Relaxed structures: P4/mmm NbRu(110) on P63/mmc Na3As(0001)

6 cells of NbRu(110) on 4 of Na3As(0001), with [1-10] along [1-100]; the film is strained by +1.0% and −1.7% in the plane and +0.9% along its normal. The learned potential PET-MAD placed the film on the substrate, for up to three pairs of terminations. DFT then relaxed up to 6 Å on each side of the interface, with the rest of the substrate held and the rest of the film rigid, and the same atoms of each slab alone.

The interface (20 As, 60 Na, 36 Nb and 36 Ru atoms), relaxed in r2SCAN+rVV10:
152
Lattice="0 8.6788 0 -10.0214 0 0 0 0 48" pbc="T T F"
Na -10.02 2.894 7.113
Na -5.009 2.894 7.113
Na -7.514 7.234 7.113
Na -2.503 7.234 7.113
As -7.516 1.444 8.542
As -2.505 1.444 8.542
As -5.01 5.784 8.542
As 0 5.784 8.542
Na -7.515 4.338 8.623
Na -2.504 4.338 8.623
Na -10.02 8.677 8.623
Na -5.009 8.677 8.623
Na -5.016 2.888 10.11
Na -0.006 2.888 10.11
Na -7.522 7.228 10.11
Na -2.511 7.228 10.11
Na -7.529 1.445 11.527
Na -2.518 1.445 11.527
Na -5.023 5.784 11.527
Na -0.012 5.784 11.527
Na -5.011 0 13.046
Na 0 0 13.046
As -5.011 2.893 13.046
As 0 2.893 13.046
Na -7.516 4.339 13.046
Na -2.505 4.339 13.046
As -7.516 7.232 13.046
As -2.505 7.232 13.046
Na -7.516 1.446 14.556
Na -2.505 1.446 14.556
Na -5.011 5.786 14.556
Na 0 5.786 14.556
Na -5.011 2.893 16.001
Na 0 2.893 16.001
Na -7.516 7.232 16.001
Na -2.505 7.232 16.001
Na -5.011 0 17.511
Na 0 0 17.511
As -7.516 1.446 17.511
As -2.505 1.446 17.511
Na -7.516 4.339 17.511
Na -2.505 4.339 17.511
As -5.011 5.786 17.511
As 0 5.786 17.511
Na -5.011 2.893 19.021
Na 0 2.893 19.021
Na -7.516 7.232 19.021
Na -2.505 7.232 19.021
Na -7.516 1.446 20.465
Na -2.505 1.446 20.465
Na -5.011 5.786 20.465
Na 0 5.786 20.465
Na -5.011 0 21.975
Na 0 0 21.975
As -5.011 2.893 21.975
As 0 2.893 21.975
Na -7.516 4.339 21.975
Na -2.505 4.339 21.975
As -7.516 7.232 21.975
As -2.505 7.232 21.975
Na -5.016 5.917 23.424
Na -9.985 5.901 23.454
Na -7.514 1.258 23.581
Na -2.515 1.507 23.567
Na -5.42 3.232 24.82
Na -2.485 6.78 24.787
Na -9.646 3.186 24.854
Na -7.501 7.064 24.937
As -4.929 5.923 26.378
As -0.024 5.936 26.45
As -7.488 1.626 26.585
Na -2.463 4.545 26.937
Na -5.053 0.117 26.998
Na -9.915 0.117 27.114
Na -7.478 4.49 27.234
Na -4.985 3.215 27.63
Na -2.485 7.533 27.553
Na -9.928 3.197 27.688
Na -7.479 7.455 27.703
As -2.422 1.863 27.924
Nb -7.437 1.428 29.569
Nb -4.186 5.704 29.733
Nb -0.614 5.754 29.733
Nb -4.11 1.203 29.914
Nb -0.784 1.185 30.048
Ru -2.461 3.608 30.021
Ru -5.873 3.425 30.249
Nb -7.428 5.646 30.165
Ru -5.819 7.896 30.19
Ru -9.093 3.54 30.297
Ru -2.497 7.712 30.3
Ru -9.084 7.842 30.253
Nb -4.06 3.484 32.072
Ru -2.416 1.341 32.196
Nb -0.793 3.696 32.153
Ru -5.755 5.65 32.232
Ru -2.645 5.612 32.178
Nb -4.167 7.777 32.178
Nb -7.435 8.113 32.231
Ru -9.388 1.327 32.281
Ru -5.503 1.314 32.275
Nb -7.456 3.224 32.312
Ru -8.768 5.678 32.323
Nb -0.735 7.589 32.316
Nb -0.778 1.145 34.402
Nb -4.046 1.288 34.419
Nb -7.42 1.439 34.396
Ru -9.358 3.445 34.433
Ru -5.504 3.453 34.376
Ru -2.41 3.452 34.387
Nb -7.378 5.466 34.428
Nb -4.077 5.602 34.414
Nb -0.753 5.766 34.358
Ru -5.77 7.778 34.428
Ru -2.663 7.784 34.37
Ru -8.861 7.777 34.459
Ru -9.088 1.272 36.589
Ru -5.748 1.272 36.589
Ru -2.408 1.272 36.589
Nb -7.42 3.441 36.584
Nb -4.079 3.441 36.584
Nb -0.739 3.441 36.584
Ru -9.088 5.611 36.589
Ru -5.748 5.611 36.589
Ru -2.408 5.611 36.589
Nb -7.42 7.78 36.584
Nb -4.079 7.78 36.584
Nb -0.739 7.78 36.584
Nb -7.416 1.269 38.807
Nb -4.076 1.269 38.807
Nb -0.735 1.269 38.807
Ru -9.094 3.438 38.77
Ru -5.754 3.438 38.77
Ru -2.413 3.438 38.77
Nb -7.416 5.609 38.807
Nb -4.076 5.609 38.807
Nb -0.735 5.609 38.807
Ru -9.094 7.777 38.77
Ru -5.754 7.777 38.77
Ru -2.413 7.777 38.77
Ru -9.071 1.267 40.808
Ru -5.73 1.267 40.808
Ru -2.39 1.267 40.808
Ru -9.071 5.606 40.808
Ru -5.73 5.606 40.808
Ru -2.39 5.606 40.808
Nb -7.414 3.442 40.993
Nb -4.074 3.442 40.993
Nb -0.733 3.442 40.993
Nb -7.414 7.781 40.993
Nb -4.074 7.781 40.993
Nb -0.733 7.781 40.993

The strained slab of P4/mmm NbRu(110) alone (36 Nb and 36 Ru atoms), relaxed in r2SCAN+rVV10:
72
Lattice="0 8.6788 0 -10.0214 0 0 0 0 25.6" pbc="T T F"
Nb -4.068 1.457 7.204
Nb -4.111 5.806 7.203
Nb -0.742 1.383 7.374
Nb -7.412 5.723 7.372
Nb -7.456 1.626 7.489
Ru -2.373 3.595 7.546
Ru -5.622 3.675 7.533
Nb -0.73 5.952 7.494
Ru -5.725 7.922 7.538
Ru -2.509 8.007 7.529
Ru -9.229 3.747 7.601
Ru -8.898 8.102 7.601
Ru -5.458 1.469 9.547
Nb -4.014 3.62 9.476
Ru -2.671 5.81 9.547
Nb -4.116 7.96 9.482
Ru -2.41 1.445 9.566
Ru -9.394 1.498 9.6
Nb -7.41 3.446 9.624
Nb -0.751 3.771 9.591
Ru -8.759 5.84 9.596
Ru -5.72 5.786 9.569
Nb -0.723 7.785 9.618
Nb -7.38 8.112 9.585
Nb -0.755 1.189 11.718
Nb -7.409 1.569 11.692
Ru -5.489 3.561 11.73
Nb -7.386 5.528 11.715
Nb -0.727 5.911 11.692
Ru -2.647 7.901 11.733
Nb -4.058 1.393 11.765
Ru -9.337 3.554 11.813
Ru -2.393 3.55 11.773
Nb -4.082 5.732 11.765
Ru -8.819 7.895 11.808
Ru -5.745 7.889 11.776
Ru -9.079 1.37 13.934
Ru -5.739 1.37 13.934
Ru -2.398 1.37 13.934
Nb -7.41 3.539 13.929
Nb -4.07 3.539 13.929
Nb -0.729 3.539 13.929
Ru -9.079 5.709 13.934
Ru -5.739 5.709 13.934
Ru -2.398 5.709 13.934
Nb -7.41 7.879 13.929
Nb -4.07 7.879 13.929
Nb -0.729 7.879 13.929
Ru -9.085 3.536 16.115
Ru -5.745 3.536 16.115
Ru -2.404 3.536 16.115
Ru -9.085 7.875 16.115
Ru -5.745 7.875 16.115
Ru -2.404 7.875 16.115
Nb -7.407 1.367 16.153
Nb -4.066 1.367 16.153
Nb -0.726 1.367 16.153
Nb -7.407 5.707 16.153
Nb -4.066 5.707 16.153
Nb -0.726 5.707 16.153
Ru -9.061 1.365 18.154
Ru -5.721 1.365 18.154
Ru -2.38 1.365 18.154
Ru -9.061 5.704 18.154
Ru -5.721 5.704 18.154
Ru -2.38 5.704 18.154
Nb -7.405 3.54 18.338
Nb -4.064 3.54 18.338
Nb -0.724 3.54 18.338
Nb -7.405 7.88 18.338
Nb -4.064 7.88 18.338
Nb -0.724 7.88 18.338
